Relaxed structures from a DFT study of these cases:
- Mo(CO)6 adsorbed on a full inhibitor layer of acetylacetone (enol) (bound by Hacac + OH* → C5H7O2* + H2O; 3.6 per nm²), less one molecule per cell, on amorphous Al2O3 with 7.2 OH per nm²
- the reaction [C5H7O2]* + Mo(CO)6 → [C5H7O2]Mo(CO)5* + CO at a full inhibitor layer of acetylacetone (enol) (bound by Hacac + OH* → C5H7O2* + H2O; 3.6 per nm²), less one molecule per cell, on amorphous Al2O3 with 7.2 OH per nm²
- the reaction Mo(CO)6 → Mo(CO)5* + CO at a full inhibitor layer of acetylacetone (enol) (bound by Hacac + OH* → C5H7O2* + H2O; 3.6 per nm²) on amorphous Al2O3 with 7.2 OH per nm²
- the reaction Mo(CO)6 → Mo(CO)5* + CO at a full inhibitor layer of acetylacetone (enol) (bound by Hacac + OH* → C5H7O2* + H2O; 3.6 per nm²), less one molecule per cell, on amorphous Al2O3 with 7.2 OH per nm²
- the reaction [C5H7O2]* + Mo(CO)6 → [C5H7O2]Mo(CO)5* + CO at a full inhibitor layer of acetylacetone (enol) (bound by Hacac + OH* → C5H7O2* + H2O; 3.6 per nm²) on amorphous Al2O3 with 7.2 OH per nm²
- Mo(CO)6 adsorbed on a full inhibitor layer of acetylacetone (enol) (bound by Hacac + OH* → C5H7O2* + H2O; 3.6 per nm²) on amorphous Al2O3 with 7.2 OH per nm²

They can include metastable forms and reference structures, such as a clean host or a free molecule. Learned potentials proposed many of the starting structures, and made any amorphous part.

A slab (Al36C15H32O64), relaxed in r2SCAN+rVV10 with the first 52 atoms held:
147
Lattice="10.3634 0 0 -0.0736 10.699 0 0 0 30" pbc="T T F"
H 0.559 4.656 6
H 9.607 0.713 6.199
H 5.632 10.403 6.731
O 0.467 5.129 6.829
O 9.748 10.666 6.761
H 9.216 6.821 7.071
O 5.081 10.394 7.52
H 5.85 3.325 7.611
H 1.074 0.032 7.696
O 8.667 6.339 7.703
O 9.895 2.857 7.856
O 7.309 9.059 7.923
O 7.394 1.112 8.008
O 5.21 2.731 8.013
O 2.407 3.369 8.13
Al 9.449 4.684 8.081
Al 1.776 5.05 8.104
O 2.843 6.349 8.106
Al 8.641 10.293 8.097
O 1.708 0.529 8.281
Al 1.059 2.227 8.485
Al 5.694 1.061 8.626
O 7.882 4.029 8.639
O 9.609 8.793 8.656
Al 8.473 2.212 8.85
Al 5.698 9.097 8.78
Al 8.071 7.672 8.858
O 3.776 9.044 9.201
Al 3.864 3.176 9.336
O 0.419 4.942 9.326
O 9.387 0.712 9.424
Al 3.141 7.388 9.432
O 4.031 1.361 9.509
O 6.329 7.542 9.528
Al 2.936 10.63 9.5
O 5.972 10.427 9.972
Al 6.879 4.149 10.114
O 0.801 2.328 10.245
O 5.134 4.168 10.174
Al 10.305 8.272 10.16
O 1.593 7.613 10.329
O 9.011 7.104 10.36
O 7.605 2.534 10.503
O 2.728 4.054 10.619
Al 0.226 0.58 10.739
O 4.096 6.629 10.674
Al 0.954 4.024 10.781
O 1.936 10.629 10.955
O 7.274 5.504 11.122
Al 5.875 6.843 11.183
O 9.971 9.604 11.252
Al 4.009 4.947 11.604
Al 5.901 10.113 11.639
Al 8.885 5.951 11.721
O 10.025 4.573 11.917
Al 8.027 1.828 12.083
Al 2.003 7.263 12.069
O 9.714 1.265 12.224
O 6.429 8.444 12.195
O 4.393 10.483 12.499
O 6.837 0.619 12.558
O 2.496 5.648 12.553
O 5.228 5.988 12.62
O 0.266 7.399 12.614
O 4.555 3.533 12.723
Al 2.547 10.396 12.686
Al 10.098 9.104 12.894
O 2.717 8.54 13.068
O 7.732 3.162 13.189
O 2.356 1.367 13.382
O 8.617 5.922 13.592
O 0.837 10.226 13.579
Al 6.057 3.29 13.741
Al 0.32 1.195 13.766
Al 3.53 2.566 13.808
Al 9.587 4.313 13.779
Al 7.127 8.45 13.878
Al 5.397 0.212 14.006
O 0.361 2.954 14.033
O 8.882 8.525 14.018
Al 2.307 5.317 14.28
Al 5.171 6.114 14.324
Al 10.014 6.989 14.387
O 5.092 1.881 14.472
H 1.206 3.24 14.489
O 0.591 5.485 14.497
O 6.717 9.972 14.697
O 2.731 3.741 14.802
O 6.538 7.116 14.841
O 6.048 4.656 14.851
O 3.517 6.556 14.872
Al 2.895 8.313 14.931
O 4.019 9.881 14.942
O 9.353 1.021 15.068
O 1.002 8.066 15.139
Al 7.572 5.565 15.332
O 8.739 4.141 15.44
H 0.631 8.821 15.617
Al 7.956 0.051 15.81
H 4.178 9.875 15.9
O 7.365 1.76 16.078
Al 9.053 2.547 16.107
O 9.123 6.631 16.086
O 0.509 2.492 16.607
H 6.667 1.963 16.702
O 3.082 8.498 16.739
O 9.156 9.829 16.812
H 0.994 5.135 16.862
H 3.037 2.674 16.959
H 1.299 6.864 16.951
H 2.67 0.964 17.119
O 6.829 5.689 17.078
C 9.626 6.225 17.229
H 3.307 7.663 17.153
O 6.602 10.305 17.224
C 0.728 6.054 17.397
C 2.557 1.938 17.61
C 1.099 2.247 17.704
H 0.857 8.819 17.879
O 8.684 2.708 17.979
C 9.163 9.456 18.042
C 7.42 5.762 18.188
C 8.808 5.916 18.301
C 6.764 9.768 18.359
H 0.978 5.936 18.451
H 3.037 1.897 18.586
H 4.753 9.133 18.583
C 0.145 9.169 18.627
C 8.021 9.368 18.833
C 0.425 2.246 18.934
C 9.419 2.494 19
H 0.541 10.116 19.01
C 5.531 9.603 19.193
H 9.276 5.741 19.26
H 5.74 6.355 19.326
H 6.111 4.642 19.434
C 6.559 5.638 19.409
H 0.086 8.467 19.458
H 5.151 10.591 19.468
H 0.975 2.051 19.843
H 8.11 8.973 19.835
H 5.713 9.028 20.099
H 7.925 1.76 20.314
C 8.713 2.517 20.322
H 7.111 5.816 20.33
H 8.228 3.486 20.455
H 9.385 2.33 21.158

A slab (Al36C21H32MoO70), relaxed in r2SCAN+rVV10 with the first 52 atoms held:
160
Lattice="10.3634 0 0 -0.0736 10.699 0 0 0 32.5" pbc="T T F"
H 0.559 4.656 6
H 9.607 0.713 6.199
H 5.632 10.403 6.731
O 0.467 5.129 6.829
O 9.748 10.666 6.761
H 9.216 6.821 7.071
O 5.081 10.394 7.52
H 5.85 3.325 7.611
H 1.074 0.032 7.696
O 8.667 6.339 7.703
O 9.895 2.857 7.856
O 7.309 9.059 7.923
O 7.394 1.112 8.008
O 5.21 2.731 8.013
O 2.407 3.369 8.13
Al 9.449 4.684 8.081
Al 1.776 5.05 8.104
O 2.843 6.349 8.106
Al 8.641 10.293 8.097
O 1.708 0.529 8.281
Al 1.059 2.227 8.485
Al 5.694 1.061 8.626
O 7.882 4.029 8.639
O 9.609 8.793 8.656
Al 8.473 2.212 8.85
Al 5.698 9.097 8.78
Al 8.071 7.672 8.858
O 3.776 9.044 9.201
Al 3.864 3.176 9.336
O 0.419 4.942 9.326
O 9.387 0.712 9.424
Al 3.141 7.388 9.432
O 4.031 1.361 9.509
O 6.329 7.542 9.528
Al 2.936 10.63 9.5
O 5.972 10.427 9.972
Al 6.879 4.149 10.114
O 0.801 2.328 10.245
O 5.134 4.168 10.174
Al 10.305 8.272 10.16
O 1.593 7.613 10.329
O 9.011 7.104 10.36
O 7.605 2.534 10.503
O 2.728 4.054 10.619
Al 0.226 0.58 10.739
O 4.096 6.629 10.674
Al 0.954 4.024 10.781
O 1.936 10.629 10.955
O 7.274 5.504 11.122
Al 5.875 6.843 11.183
O 9.971 9.604 11.252
Al 4.009 4.947 11.604
Al 8.88 5.958 11.727
Al 5.905 10.113 11.65
O 10.03 4.582 11.912
Al 8.029 1.825 12.082
Al 1.985 7.273 12.074
O 9.71 1.235 12.248
O 6.43 8.451 12.232
O 2.489 5.658 12.529
O 4.389 10.463 12.531
O 6.845 0.611 12.574
O 5.225 5.981 12.612
O 0.255 7.419 12.617
O 4.572 3.51 12.712
Al 2.537 10.372 12.685
Al 10.039 9.104 12.877
O 2.721 8.535 13.083
O 7.744 3.171 13.165
O 2.338 1.324 13.395
O 8.62 5.944 13.577
O 0.798 10.188 13.608
Al 0.307 1.177 13.806
Al 3.524 2.541 13.773
Al 6.075 3.248 13.753
Al 9.58 4.331 13.767
Al 7.118 8.458 13.94
Al 5.37 0.176 14.043
O 0.338 2.945 14.022
O 8.872 8.534 14.04
Al 2.296 5.3 14.241
Al 5.188 6.078 14.312
Al 10.008 7.006 14.413
O 5.059 1.847 14.47
H 1.19 3.233 14.471
O 0.597 5.509 14.495
O 2.71 3.723 14.729
O 6.055 4.629 14.841
O 6.699 9.989 14.769
O 3.525 6.51 14.858
O 6.523 7.096 14.869
Al 2.902 8.252 14.95
O 4.039 9.755 15.021
H 0.747 9.032 15.053
O 9.434 0.997 15.218
O 1.029 8.104 15.159
O 8.781 4.195 15.419
Al 7.572 5.551 15.371
O 7.392 2.002 15.83
Al 7.83 0.226 15.876
H 4.251 9.842 15.963
Al 9.144 2.622 16.112
O 9.08 6.661 16.087
O 1.892 0.144 16.416
H 6.643 2.273 16.368
O 0.573 2.849 16.598
H 1.124 5.629 16.697
H 3.367 7.186 16.84
O 3.119 8.118 16.843
H 3.089 2.331 17.021
O 6.851 5.459 17.117
O 8.634 9.91 17.12
O 6.313 0.301 17.169
C 9.598 6.296 17.241
H 1.139 7.292 17.242
H 2.929 4.036 17.27
C 1.155 10.646 17.308
C 0.699 6.316 17.435
C 1.171 2.927 17.719
C 2.655 3.068 17.698
O 6.369 8.128 17.664
O 8.72 2.583 17.953
C 7.471 5.545 18.216
C 5.391 8.291 18.222
C 8.828 5.867 18.3
C 6.487 0.441 18.423
H 0.946 5.966 18.434
C 8.503 9.899 18.401
H 10.163 8.575 18.533
H 4.546 1.267 18.667
H 3.074 2.98 18.696
C 0.488 2.871 18.934
H 5.88 2.344 19.025
C 9.473 2.697 18.987
C 5.519 1.315 19.142
C 7.486 10.551 19.089
H 9.331 5.729 19.247
Mo 3.534 8.245 19.164
C 9.527 9.159 19.187
H 5.934 4.542 19.309
C 3.63 6.246 19.425
C 6.71 5.287 19.471
C 2.972 10.167 19.575
H 10.159 9.871 19.725
O 3.542 5.171 19.83
H 6.21 6.216 19.765
H 1.045 2.936 19.858
H 9.053 8.515 19.927
O 2.623 0.423 20.06
C 1.83 7.815 20.143
H 5.443 1.096 20.206
H 7.517 10.567 20.169
H 7.741 2.61 20.255
C 8.823 2.621 20.336
H 7.362 4.998 20.291
H 9.149 1.712 20.845
O 0.983 7.443 20.83
C 4.388 8.361 20.909
H 9.145 3.46 20.958
O 4.936 8.439 21.924

A slab (Al36C20H32MoO69), relaxed in r2SCAN+rVV10 with the first 52 atoms held:
158
Lattice="10.3634 0 0 -0.0736 10.699 0 0 0 32.5" pbc="T T F"
H 0.559 4.656 6
H 9.607 0.713 6.199
H 5.632 10.403 6.731
O 0.467 5.129 6.829
O 9.748 10.666 6.761
H 9.216 6.821 7.071
O 5.081 10.394 7.52
H 5.85 3.325 7.611
H 1.074 0.032 7.696
O 8.667 6.339 7.703
O 9.895 2.857 7.856
O 7.309 9.059 7.923
O 7.394 1.112 8.008
O 5.21 2.731 8.013
O 2.407 3.369 8.13
Al 9.449 4.684 8.081
Al 1.776 5.05 8.104
O 2.843 6.349 8.106
Al 8.641 10.293 8.097
O 1.708 0.529 8.281
Al 1.059 2.227 8.485
Al 5.694 1.061 8.626
O 7.882 4.029 8.639
O 9.609 8.793 8.656
Al 8.473 2.212 8.85
Al 5.698 9.097 8.78
Al 8.071 7.672 8.858
O 3.776 9.044 9.201
Al 3.864 3.176 9.336
O 0.419 4.942 9.326
O 9.387 0.712 9.424
Al 3.141 7.388 9.432
O 4.031 1.361 9.509
O 6.329 7.542 9.528
Al 2.936 10.63 9.5
O 5.972 10.427 9.972
Al 6.879 4.149 10.114
O 0.801 2.328 10.245
O 5.134 4.168 10.174
Al 10.305 8.272 10.16
O 1.593 7.613 10.329
O 9.011 7.104 10.36
O 7.605 2.534 10.503
O 2.728 4.054 10.619
Al 0.226 0.58 10.739
O 4.096 6.629 10.674
Al 0.954 4.024 10.781
O 1.936 10.629 10.955
O 7.274 5.504 11.122
Al 5.875 6.843 11.183
O 9.971 9.604 11.252
Al 4.009 4.947 11.604
Al 8.875 5.96 11.721
Al 5.902 10.108 11.651
O 10.022 4.591 11.897
Al 8.026 1.819 12.084
Al 1.991 7.271 12.067
O 9.71 1.251 12.221
O 6.421 8.448 12.236
O 2.497 5.658 12.531
O 4.394 10.466 12.537
O 6.849 0.593 12.592
O 5.23 5.986 12.616
O 0.267 7.422 12.622
O 4.577 3.521 12.715
Al 2.537 10.394 12.682
Al 10.078 9.118 12.895
O 2.717 8.54 13.075
O 7.734 3.161 13.172
O 2.368 1.356 13.384
O 8.615 5.935 13.578
O 0.836 10.227 13.572
Al 9.598 4.332 13.748
Al 0.329 1.202 13.76
Al 3.54 2.563 13.789
Al 6.073 3.27 13.753
O 0.385 2.973 13.941
Al 7.114 8.46 13.94
Al 5.385 0.199 14.038
O 8.867 8.536 14.015
Al 2.307 5.319 14.248
Al 5.194 6.095 14.317
H 1.214 3.246 14.428
Al 9.998 6.999 14.39
O 5.081 1.867 14.48
O 0.601 5.509 14.464
O 2.744 3.753 14.758
O 6.063 4.643 14.847
O 3.526 6.548 14.845
O 6.672 9.976 14.81
O 6.535 7.103 14.891
Al 2.863 8.302 14.918
O 3.977 9.831 15.029
O 9.38 1.04 15.065
O 1.001 8.092 15.162
O 8.805 4.156 15.406
Al 7.589 5.536 15.375
H 0.585 8.835 15.625
Al 7.943 0.144 15.833
O 7.403 1.905 15.976
H 4.208 9.833 15.969
Al 9.148 2.579 16.089
O 9.121 6.622 16.082
O 0.636 2.476 16.458
H 6.715 2.131 16.606
H 1 5.108 16.712
H 3.497 7.246 16.682
O 9.089 9.739 16.68
H 2.887 1.164 16.77
H 3.218 2.88 16.793
O 3.142 8.137 16.802
H 1.362 6.813 16.949
O 6.907 5.432 17.131
C 9.665 6.188 17.203
C 0.765 5.987 17.323
C 2.767 2.071 17.373
O 6.865 0.041 17.468
C 1.312 2.354 17.532
H 1.151 10.155 17.638
C 9.436 9.889 17.912
O 8.883 2.708 17.954
H 0.681 8.499 17.959
O 6.752 8.069 18.121
C 7.548 5.48 18.222
C 0.475 9.533 18.234
H 3.27 1.953 18.328
C 8.904 5.814 18.289
H 1.017 5.759 18.354
C 5.635 8.083 18.354
C 7.352 0.039 18.643
C 0.721 2.464 18.791
O 3.619 4.732 18.842
C 3.713 5.876 18.818
C 9.712 2.645 18.931
C 8.601 10.371 18.907
Mo 3.7 7.903 19.049
H 9.427 5.633 19.217
H 6.289 4.167 19.324
H 0.693 9.683 19.286
H 5.726 1.155 19.47
C 6.819 5.109 19.469
C 3.366 9.844 19.587
H 1.336 2.377 19.676
H 6.065 5.87 19.675
C 6.448 0.398 19.776
H 8.975 10.423 19.919
C 1.964 7.498 20.001
O 3.17 0.156 20.063
H 5.812 10.206 20.067
H 8.068 2.715 20.302
C 9.152 2.771 20.316
H 7.48 5.049 20.328
H 7.006 0.729 20.65
H 9.452 3.729 20.749
O 1.067 7.2 20.659
C 4.499 7.659 20.81
H 9.559 1.994 20.965
O 5.005 7.517 21.842

A slab (Al36C15H32O64), relaxed in r2SCAN+rVV10 with the first 52 atoms held:
147
Lattice="10.3634 0 0 -0.0736 10.699 0 0 0 30" pbc="T T F"
H 0.559 4.656 6
H 9.607 0.713 6.199
H 5.632 10.403 6.731
O 0.467 5.129 6.829
O 9.748 10.666 6.761
H 9.216 6.821 7.071
O 5.081 10.394 7.52
H 5.85 3.325 7.611
H 1.074 0.032 7.696
O 8.667 6.339 7.703
O 9.895 2.857 7.856
O 7.309 9.059 7.923
O 7.394 1.112 8.008
O 5.21 2.731 8.013
O 2.407 3.369 8.13
Al 9.449 4.684 8.081
Al 1.776 5.05 8.104
O 2.843 6.349 8.106
Al 8.641 10.293 8.097
O 1.708 0.529 8.281
Al 1.059 2.227 8.485
Al 5.694 1.061 8.626
O 7.882 4.029 8.639
O 9.609 8.793 8.656
Al 8.473 2.212 8.85
Al 5.698 9.097 8.78
Al 8.071 7.672 8.858
O 3.776 9.044 9.201
Al 3.864 3.176 9.336
O 0.419 4.942 9.326
O 9.387 0.712 9.424
Al 3.141 7.388 9.432
O 4.031 1.361 9.509
O 6.329 7.542 9.528
Al 2.936 10.63 9.5
O 5.972 10.427 9.972
Al 6.879 4.149 10.114
O 0.801 2.328 10.245
O 5.134 4.168 10.174
Al 10.305 8.272 10.16
O 1.593 7.613 10.329
O 9.011 7.104 10.36
O 7.605 2.534 10.503
O 2.728 4.054 10.619
Al 0.226 0.58 10.739
O 4.096 6.629 10.674
Al 0.954 4.024 10.781
O 1.936 10.629 10.955
O 7.274 5.504 11.122
Al 5.875 6.843 11.183
O 9.971 9.604 11.252
Al 4.009 4.947 11.604
Al 5.883 10.112 11.641
Al 8.888 5.952 11.726
O 10.033 4.54 11.948
Al 8.017 1.815 12.084
Al 2 7.26 12.068
O 9.736 1.312 12.211
O 6.408 8.452 12.212
O 2.485 5.642 12.549
O 4.383 10.513 12.511
O 6.847 0.592 12.554
O 5.227 5.982 12.612
O 0.263 7.39 12.609
O 4.505 3.546 12.747
Al 2.545 10.392 12.682
Al 10.094 9.091 12.896
O 2.729 8.53 13.061
O 7.683 3.124 13.199
O 2.295 1.395 13.355
O 8.609 5.935 13.568
O 0.857 10.205 13.551
Al 0.333 1.167 13.736
Al 6.019 3.312 13.747
Al 3.5 2.556 13.824
Al 9.588 4.349 13.795
Al 7.118 8.49 13.902
Al 5.406 0.217 14.029
O 8.875 8.521 14.016
Al 2.289 5.311 14.275
Al 5.158 6.141 14.314
O 0.246 2.89 14.354
Al 9.987 6.99 14.397
O 5.084 1.889 14.474
O 0.57 5.476 14.48
H 1.194 3.227 14.644
O 6.731 10.015 14.744
O 2.606 3.697 14.792
O 6.006 4.679 14.846
O 6.523 7.138 14.84
O 9.314 0.897 14.949
O 3.497 6.541 14.863
Al 2.881 8.309 14.928
O 4.003 9.892 14.937
O 0.989 8.055 15.126
O 8.654 4.141 15.382
Al 7.531 5.576 15.353
H 0.625 8.749 15.695
Al 9.14 2.502 15.793
Al 8 0.007 15.932
H 4.139 9.899 15.9
O 9.107 6.592 16.089
O 7.664 1.711 16.506
O 3.064 8.497 16.72
O 9.254 9.78 16.845
H 0.995 4.986 16.885
H 1.289 6.73 16.87
H 1.838 0.822 17.089
O 6.799 5.686 17.088
O 10.206 2.639 17.192
C 9.62 6.094 17.205
H 3.259 7.672 17.166
O 6.661 10.121 17.257
H 2.394 2.463 17.373
C 0.729 5.938 17.357
H 7.524 1.918 17.453
C 1.864 1.626 17.835
H 0.959 8.718 17.858
C 9.25 9.305 18.046
C 0.453 2.024 18.147
C 7.424 5.587 18.179
C 8.826 5.678 18.248
H 0.992 5.875 18.412
C 6.84 9.548 18.37
C 0.223 8.968 18.622
H 4.802 9.001 18.577
H 2.41 1.267 18.706
C 8.107 9.146 18.817
O 7.949 2.326 19.096
H 0.593 9.865 19.128
H 9.314 5.371 19.162
C 5.622 9.343 19.213
H 5.604 5.657 19.274
C 10.257 1.751 19.379
C 6.627 5.309 19.408
H 0.151 8.169 19.36
H 6.616 4.223 19.551
H 5.323 10.312 19.625
C 8.899 1.944 19.799
H 8.202 8.69 19.793
H 5.794 8.649 20.034
H 0.56 1.331 20.122
H 7.077 5.759 20.293
C 8.619 1.601 21.25
H 8.705 0.519 21.386
H 7.609 1.909 21.514
H 9.343 2.068 21.921

A slab (Al36C21H32MoO70), relaxed in r2SCAN+rVV10 with the first 52 atoms held:
160
Lattice="10.3634 0 0 -0.0736 10.699 0 0 0 32.5" pbc="T T F"
H 0.559 4.656 6
H 9.607 0.713 6.199
H 5.632 10.403 6.731
O 0.467 5.129 6.829
O 9.748 10.666 6.761
H 9.216 6.821 7.071
O 5.081 10.394 7.52
H 5.85 3.325 7.611
H 1.074 0.032 7.696
O 8.667 6.339 7.703
O 9.895 2.857 7.856
O 7.309 9.059 7.923
O 7.394 1.112 8.008
O 5.21 2.731 8.013
O 2.407 3.369 8.13
Al 9.449 4.684 8.081
Al 1.776 5.05 8.104
O 2.843 6.349 8.106
Al 8.641 10.293 8.097
O 1.708 0.529 8.281
Al 1.059 2.227 8.485
Al 5.694 1.061 8.626
O 7.882 4.029 8.639
O 9.609 8.793 8.656
Al 8.473 2.212 8.85
Al 5.698 9.097 8.78
Al 8.071 7.672 8.858
O 3.776 9.044 9.201
Al 3.864 3.176 9.336
O 0.419 4.942 9.326
O 9.387 0.712 9.424
Al 3.141 7.388 9.432
O 4.031 1.361 9.509
O 6.329 7.542 9.528
Al 2.936 10.63 9.5
O 5.972 10.427 9.972
Al 6.879 4.149 10.114
O 0.801 2.328 10.245
O 5.134 4.168 10.174
Al 10.305 8.272 10.16
O 1.593 7.613 10.329
O 9.011 7.104 10.36
O 7.605 2.534 10.503
O 2.728 4.054 10.619
Al 0.226 0.58 10.739
O 4.096 6.629 10.674
Al 0.954 4.024 10.781
O 1.936 10.629 10.955
O 7.274 5.504 11.122
Al 5.875 6.843 11.183
O 9.971 9.604 11.252
Al 4.009 4.947 11.604
Al 5.883 10.118 11.64
Al 8.891 5.946 11.729
O 10.036 4.533 11.954
Al 8.021 1.822 12.085
Al 2 7.258 12.069
O 9.736 1.314 12.215
O 6.405 8.457 12.199
O 6.839 0.608 12.549
O 4.378 10.513 12.506
O 2.484 5.64 12.553
O 5.223 5.979 12.611
O 0.263 7.382 12.611
O 4.525 3.54 12.733
Al 2.54 10.39 12.681
Al 10.098 9.085 12.896
O 2.721 8.531 13.063
O 7.707 3.135 13.207
O 2.297 1.398 13.336
O 8.605 5.919 13.573
O 0.851 10.21 13.555
Al 0.318 1.163 13.745
Al 6.033 3.31 13.742
Al 3.508 2.556 13.792
Al 9.576 4.335 13.81
Al 7.116 8.491 13.886
Al 5.389 0.213 14.025
O 8.869 8.517 13.999
Al 2.279 5.318 14.281
Al 5.156 6.136 14.314
O 0.253 2.88 14.391
Al 9.977 6.983 14.403
O 5.085 1.89 14.473
O 0.562 5.467 14.497
H 1.228 3.233 14.633
O 6.718 10.014 14.723
O 2.597 3.688 14.758
O 6.015 4.673 14.841
O 6.517 7.14 14.811
O 3.494 6.538 14.866
Al 2.876 8.308 14.933
O 4 9.89 14.934
O 9.297 0.903 14.971
O 0.985 8.044 15.122
O 8.668 4.142 15.427
Al 7.534 5.583 15.353
Al 9.2 2.512 15.835
H 0.646 8.679 15.768
Al 7.946 0.026 15.922
H 2.142 1.492 15.903
H 4.143 9.894 15.897
O 9.059 6.626 16.064
H 0.901 0.327 16.392
O 7.683 1.749 16.495
O 3.042 8.524 16.719
C 1.67 1.007 16.761
O 9.12 9.77 16.873
O 6.719 5.786 17.037
H 1.21 6.807 16.975
H 0.842 5.084 17.059
H 7.092 2.031 17.196
H 3.172 7.711 17.209
O 6.535 10.248 17.223
H 2.434 0.432 17.281
O 10.282 2.565 17.277
C 9.508 6.272 17.265
C 0.599 6.066 17.482
C 1.046 2.05 17.639
H 0.78 8.814 18.019
C 9.114 9.512 18.143
C 7.247 5.999 18.162
C 8.646 6.072 18.317
C 6.709 9.87 18.424
H 0.817 6.04 18.548
H 4.683 9.326 18.732
C 1.735 2.422 18.786
C 0.081 9.221 18.75
H 2.724 1.995 18.886
C 7.972 9.539 18.934
H 5.338 6.426 18.966
O 6.741 2.579 19.134
H 0.507 10.168 19.101
H 9.073 5.946 19.303
C 6.323 6.133 19.326
C 5.488 9.818 19.284
H 5.234 0.144 19.48
H 0 8.563 19.613
H 6.227 5.169 19.832
C 7.584 2.796 19.894
C 1.303 3.243 19.851
O 0.131 3.69 19.967
H 8.067 9.27 19.977
H 6.7 6.848 20.054
H 5.664 9.322 20.236
H 2.693 4.604 20.689
H 3.176 2.922 20.91
C 2.322 3.596 20.904
C 9.508 1.142 21.39
Mo 8.886 3.092 21.425
O 9.81 0.042 21.519
C 0.744 6.711 21.564
C 8.279 5 21.803
H 1.866 3.627 21.892
O 7.922 6.034 22.156
C 7.405 2.498 22.557
O 0.932 6.442 22.64
C 9.988 3.278 23.145
O 6.519 2.139 23.206
O 0.14 3.348 24.164

A slab (Al36C20H32MoO69), relaxed in r2SCAN+rVV10 with the first 52 atoms held:
158
Lattice="10.3634 0 0 -0.0736 10.699 0 0 0 32.5" pbc="T T F"
H 0.559 4.656 6
H 9.607 0.713 6.199
H 5.632 10.403 6.731
O 0.467 5.129 6.829
O 9.748 10.666 6.761
H 9.216 6.821 7.071
O 5.081 10.394 7.52
H 5.85 3.325 7.611
H 1.074 0.032 7.696
O 8.667 6.339 7.703
O 9.895 2.857 7.856
O 7.309 9.059 7.923
O 7.394 1.112 8.008
O 5.21 2.731 8.013
O 2.407 3.369 8.13
Al 9.449 4.684 8.081
Al 1.776 5.05 8.104
O 2.843 6.349 8.106
Al 8.641 10.293 8.097
O 1.708 0.529 8.281
Al 1.059 2.227 8.485
Al 5.694 1.061 8.626
O 7.882 4.029 8.639
O 9.609 8.793 8.656
Al 8.473 2.212 8.85
Al 5.698 9.097 8.78
Al 8.071 7.672 8.858
O 3.776 9.044 9.201
Al 3.864 3.176 9.336
O 0.419 4.942 9.326
O 9.387 0.712 9.424
Al 3.141 7.388 9.432
O 4.031 1.361 9.509
O 6.329 7.542 9.528
Al 2.936 10.63 9.5
O 5.972 10.427 9.972
Al 6.879 4.149 10.114
O 0.801 2.328 10.245
O 5.134 4.168 10.174
Al 10.305 8.272 10.16
O 1.593 7.613 10.329
O 9.011 7.104 10.36
O 7.605 2.534 10.503
O 2.728 4.054 10.619
Al 0.226 0.58 10.739
O 4.096 6.629 10.674
Al 0.954 4.024 10.781
O 1.936 10.629 10.955
O 7.274 5.504 11.122
Al 5.875 6.843 11.183
O 9.971 9.604 11.252
Al 4.009 4.947 11.604
Al 5.882 10.119 11.64
Al 8.89 5.946 11.729
O 10.036 4.533 11.954
Al 8.021 1.822 12.085
Al 2.001 7.258 12.069
O 9.735 1.312 12.217
O 6.406 8.458 12.199
O 6.838 0.61 12.548
O 4.378 10.511 12.507
O 2.484 5.64 12.552
O 5.223 5.979 12.61
O 0.263 7.382 12.612
O 4.526 3.539 12.732
Al 2.539 10.39 12.681
Al 10.098 9.085 12.896
O 2.72 8.531 13.064
O 7.71 3.135 13.207
O 2.298 1.397 13.336
O 8.605 5.918 13.573
O 0.85 10.209 13.556
Al 0.315 1.161 13.748
Al 6.034 3.309 13.741
Al 3.509 2.555 13.79
Al 9.574 4.332 13.808
Al 7.117 8.492 13.886
Al 5.389 0.212 14.026
O 8.87 8.516 14
Al 2.278 5.318 14.28
Al 5.156 6.136 14.313
O 0.252 2.879 14.388
Al 9.977 6.982 14.403
O 5.086 1.89 14.473
O 0.561 5.466 14.496
H 1.225 3.232 14.629
O 6.722 10.016 14.722
O 2.597 3.689 14.755
O 6.016 4.673 14.839
O 6.516 7.141 14.808
O 3.495 6.537 14.866
Al 2.876 8.306 14.934
O 4.002 9.885 14.936
O 9.296 0.901 14.979
O 0.986 8.04 15.124
Al 7.534 5.583 15.348
O 8.67 4.142 15.429
Al 9.206 2.513 15.841
H 0.656 8.661 15.788
Al 7.938 0.034 15.929
H 2.148 1.532 15.901
H 4.147 9.891 15.899
O 9.056 6.629 16.064
H 0.951 0.319 16.385
O 7.687 1.757 16.507
O 3.036 8.515 16.723
C 1.702 1.02 16.757
O 9.093 9.784 16.913
H 0.841 5.103 17.017
O 6.709 5.795 17.03
H 1.204 6.828 17.021
H 7.089 2.048 17.198
H 3.202 7.701 17.199
O 6.496 10.269 17.209
H 2.486 0.461 17.264
O 10.295 2.556 17.27
C 9.499 6.273 17.267
C 0.589 6.061 17.485
C 1.043 2.023 17.655
H 0.714 8.803 18.126
C 7.231 6.01 18.156
C 9.055 9.531 18.183
C 8.633 6.074 18.314
C 6.645 9.894 18.413
H 0.802 5.983 18.55
H 4.616 9.342 18.692
C 0.009 9.25 18.827
C 1.665 2.326 18.857
C 7.896 9.556 18.948
H 2.646 1.892 18.999
H 5.294 6.323 18.955
O 6.645 2.632 19.149
H 0.44 10.209 19.139
C 5.407 9.851 19.25
H 9.053 5.94 19.3
C 6.307 6.16 19.317
H 5.142 0.179 19.416
H 10.266 8.634 19.719
H 6.319 5.252 19.924
C 7.435 2.858 19.961
C 1.122 3.012 19.969
O 10.313 3.466 19.993
H 6.626 6.977 19.964
H 7.969 9.293 19.994
H 5.567 9.376 20.216
H 3.046 3.124 20.947
C 1.986 3.111 21.199
Mo 8.705 3.156 21.522
C 9.166 1.166 21.574
O 9.425 0.056 21.706
H 1.812 2.245 21.846
H 1.727 4.003 21.769
C 8.353 5.154 21.751
O 8.164 6.26 21.998
C 7.162 2.793 22.68
C 9.819 3.32 23.232
O 6.241 2.57 23.339
O -0.006 3.379 24.24
